Relaxed structures: Fddd TiGe2(111) on Fm-3m TiC(100)

4 cells of TiGe2(111) on 10 of TiC(100), with [01-1] along [011]; the film is strained by +0.0% and −3.5% in the plane and +1.4% along its normal. The learned potential PET-MAD placed the film on the substrate, for up to three pairs of terminations. DFT then relaxed up to 6 Å on each side of the interface, with the rest of the substrate held and the rest of the film rigid, and the same atoms of each slab alone.

The interface (60 C, 48 Ge and 84 Ti atoms), relaxed in r2SCAN+rVV10:
192
Lattice="6.1178 0 0 0 15.2945 0 0 0 38.4" pbc="T T F"
C 3.058 0 7.368
C 6.117 0 7.368
C 3.058 3.059 7.368
C 6.117 3.059 7.368
C 3.058 6.118 7.368
C 6.117 6.118 7.368
C 3.058 9.177 7.368
C 6.117 9.177 7.368
C 3.058 12.236 7.368
C 6.117 12.236 7.368
Ti 1.528 1.53 7.469
Ti 4.587 1.53 7.469
Ti 1.528 4.589 7.469
Ti 4.587 4.589 7.469
Ti 1.528 7.648 7.469
Ti 4.587 7.648 7.469
Ti 1.528 10.707 7.469
Ti 4.587 10.707 7.469
Ti 1.528 13.766 7.469
Ti 4.587 13.766 7.469
C 1.528 1.529 9.541
C 4.587 1.529 9.541
C 1.528 4.588 9.541
C 4.587 4.588 9.541
C 1.528 7.647 9.541
C 4.587 7.647 9.541
C 1.528 10.706 9.541
C 4.587 10.706 9.541
C 1.528 13.764 9.541
C 4.587 13.764 9.541
Ti 3.058 0.002 9.558
Ti 6.117 0.002 9.558
Ti 3.058 3.061 9.558
Ti 6.117 3.061 9.558
Ti 3.058 6.12 9.558
Ti 6.117 6.12 9.558
Ti 3.058 9.178 9.558
Ti 6.117 9.178 9.558
Ti 3.058 12.237 9.558
Ti 6.117 12.237 9.558
C 0 -0.001 11.694
C 3.059 -0.001 11.694
Ti 1.528 1.532 11.702
Ti 4.587 1.532 11.702
C 0 3.058 11.694
C 3.059 3.058 11.694
Ti 1.528 4.591 11.702
Ti 4.587 4.591 11.702
C 0 6.117 11.694
C 3.059 6.117 11.694
Ti 1.528 7.649 11.702
Ti 4.587 7.649 11.702
C 0 9.176 11.694
C 3.059 9.176 11.694
Ti 1.528 10.708 11.702
Ti 4.587 10.708 11.702
C 0 12.235 11.694
C 3.059 12.235 11.694
Ti 1.528 13.767 11.702
Ti 4.587 13.767 11.702
Ti 3.054 0.013 13.843
Ti 6.113 0.009 13.841
Ti 0.002 12.237 13.839
Ti 3.06 12.237 13.844
C 1.528 13.767 13.848
C 1.524 1.538 13.87
C 4.579 1.539 13.853
Ti 3.053 3.064 13.851
Ti 6.109 3.064 13.851
C 1.522 4.592 13.875
C 4.581 4.59 13.872
Ti 3.053 6.118 13.852
Ti 6.115 6.117 13.851
C 1.529 7.644 13.87
C 4.587 7.647 13.877
Ti 0.001 9.172 13.851
Ti 3.061 9.171 13.851
C 1.532 10.705 13.871
C 4.592 10.702 13.861
C 4.589 13.771 13.857
C 3.046 0.017 16.025
C 6.111 0.022 15.996
Ti 1.514 1.558 15.979
Ti 4.567 1.559 15.992
C 6.111 3.066 16.046
Ti 1.517 4.571 15.996
Ti 4.57 4.588 15.988
C 3.053 6.109 16.049
Ti 1.527 7.624 16.002
Ti 4.595 7.627 15.996
C 3.064 9.173 16.048
Ti 1.544 10.702 15.979
Ti 4.594 10.703 15.982
C 0.004 12.236 16.017
C 3.068 12.241 16.026
Ti 1.54 13.784 15.964
Ti 4.581 13.781 15.963
C 3.032 3.072 16.058
C 6.109 6.105 16.061
C 0.007 9.168 16.052
Ti 6.104 0.031 18.015
Ti 0.011 12.261 18.023
Ti 3.032 0.032 18.075
C 4.534 1.564 18.11
Ti 6.078 3.08 18.131
Ti 3.068 6.098 18.114
Ti 6.088 6.057 18.114
Ti 0.01 9.156 18.108
Ti 3.069 9.167 18.073
C 4.597 10.695 18.147
Ti 3.074 12.256 18.099
C 1.514 13.755 18.073
C 4.622 13.798 18.134
Ti 3.047 3.092 18.157
C 4.557 4.581 18.241
C 1.531 7.629 18.173
C 4.594 7.644 18.24
C 1.556 10.719 18.207
C 1.487 1.507 18.349
C 1.501 4.575 18.301
Ge 1.538 13.869 20.02
Ge 4.554 1.523 20.093
Ge 1.697 7.47 20.138
Ge 4.731 10.809 20.102
Ge 4.83 14.109 20.084
Ge 1.644 10.9 20.201
Ge 4.624 7.537 20.293
Ti 1.123 1.315 20.434
Ge 1.32 3.975 20.447
Ti 3.25 5.471 21.293
Ti 0.229 9.184 21.482
Ti 3.314 12.718 21.485
Ti 0.281 6.152 22.099
Ti 3.229 2.396 22.18
Ti 3.276 9.926 22.181
Ge 5.298 3.865 22.252
Ti 0.263 13.746 22.303
Ge 2.44 15.265 22.515
Ge 2.356 7.621 22.695
Ge 5.411 11.432 22.665
Ge 5.265 0.755 23.177
Ge 2.124 4.553 23.396
Ge 5.165 8.327 23.478
Ge 2.107 12.157 23.54
Ge 1.222 2.196 23.817
Ge 4.314 5.974 23.807
Ge 1.211 9.856 23.881
Ge 4.268 13.746 23.851
Ge 4.29 3.03 24.699
Ge 1.212 6.872 24.831
Ge 4.279 10.702 24.819
Ge 1.207 14.571 24.762
Ti 3.27 0.738 25.179
Ti 0.181 4.549 25.154
Ti 3.255 8.378 25.232
Ti 0.184 12.229 25.236
Ti 0.123 1.569 26.125
Ti 3.182 5.393 26.125
Ti 0.123 9.216 26.125
Ti 3.182 13.04 26.125
Ge 2.199 3.064 26.431
Ge 5.258 6.888 26.431
Ge 2.199 10.712 26.431
Ge 5.258 14.535 26.431
Ge 2.127 0.052 27.442
Ge 5.186 3.876 27.442
Ge 2.127 7.7 27.442
Ge 5.186 11.523 27.442
Ge 4.243 1.526 27.819
Ge 1.184 5.349 27.819
Ge 4.243 9.173 27.819
Ge 1.184 12.997 27.819
Ge 1.083 2.332 28.627
Ge 4.142 6.155 28.627
Ge 1.083 9.979 28.627
Ge 4.142 13.802 28.627
Ti 3.175 3.819 29.144
Ti 0.116 7.642 29.144
Ti 3.175 11.466 29.144
Ti 0.116 15.29 29.144
Ti 3.087 0.769 29.995
Ti 0.028 4.593 29.995
Ti 3.087 8.416 29.995
Ti 0.028 12.24 29.995
Ge 5.03 2.304 30.462
Ge 1.972 6.128 30.462
Ge 5.03 9.951 30.462
Ge 1.972 13.775 30.462
Ge 1.44 2.49 31.104
Ge 4.499 6.313 31.104
Ge 1.44 10.137 31.104
Ge 4.499 13.96 31.104

The strained slab of Fddd TiGe2(111) alone (48 Ge and 24 Ti atoms), relaxed in r2SCAN+rVV10:
72
Lattice="6.1178 0 0 0 15.2945 0 0 0 24" pbc="T T F"
Ge 5.026 3.772 6.531
Ge 1.967 7.596 6.531
Ge 5.026 11.42 6.531
Ge 1.967 15.243 6.531
Ge 4.471 0.084 7.137
Ge 1.412 3.907 7.137
Ge 4.471 7.731 7.137
Ge 1.413 11.555 7.137
Ti 0.288 1.608 7.663
Ti 3.347 5.431 7.663
Ti 0.288 9.255 7.663
Ti 3.347 13.079 7.663
Ti 3.241 2.357 8.495
Ti 0.182 6.181 8.495
Ti 3.241 10.004 8.495
Ti 0.182 13.828 8.495
Ge 2.288 0.021 8.998
Ge 5.347 3.844 8.998
Ge 2.288 7.668 8.998
Ge 5.347 11.492 8.998
Ge 5.233 0.794 9.808
Ge 2.174 4.617 9.808
Ge 5.233 8.441 9.808
Ge 2.174 12.265 9.808
Ge 1.218 2.3 10.204
Ge 4.277 6.124 10.204
Ge 1.218 9.947 10.204
Ge 4.277 13.771 10.204
Ge 4.227 3.099 11.195
Ge 1.168 6.923 11.195
Ge 4.227 10.746 11.195
Ge 1.168 14.57 11.195
Ti 3.249 0.77 11.522
Ti 0.19 4.593 11.522
Ti 3.249 8.417 11.522
Ti 0.19 12.241 11.522
Ti 0.12 1.624 12.486
Ti 3.179 5.448 12.486
Ti 0.12 9.271 12.486
Ti 3.179 13.095 12.486
Ge 2.196 3.119 12.792
Ge 5.255 6.943 12.792
Ge 2.196 10.767 12.792
Ge 5.255 14.59 12.792
Ge 2.124 0.107 13.803
Ge 5.183 3.931 13.803
Ge 2.124 7.755 13.803
Ge 5.183 11.578 13.803
Ge 4.24 1.581 14.18
Ge 1.181 5.404 14.18
Ge 4.24 9.228 14.18
Ge 1.181 13.052 14.18
Ge 1.08 2.386 14.988
Ge 4.139 6.21 14.988
Ge 1.08 10.034 14.988
Ge 4.139 13.857 14.988
Ti 0.113 0.05 15.505
Ti 3.172 3.873 15.505
Ti 0.113 7.697 15.505
Ti 3.172 11.521 15.505
Ti 3.084 0.824 16.356
Ti 0.025 4.648 16.356
Ti 3.084 8.471 16.356
Ti 0.025 12.295 16.356
Ge 5.027 2.359 16.823
Ge 1.969 6.182 16.823
Ge 5.027 10.006 16.823
Ge 1.969 13.83 16.823
Ge 1.437 2.545 17.465
Ge 4.496 6.368 17.465
Ge 1.437 10.192 17.465
Ge 4.496 14.015 17.465
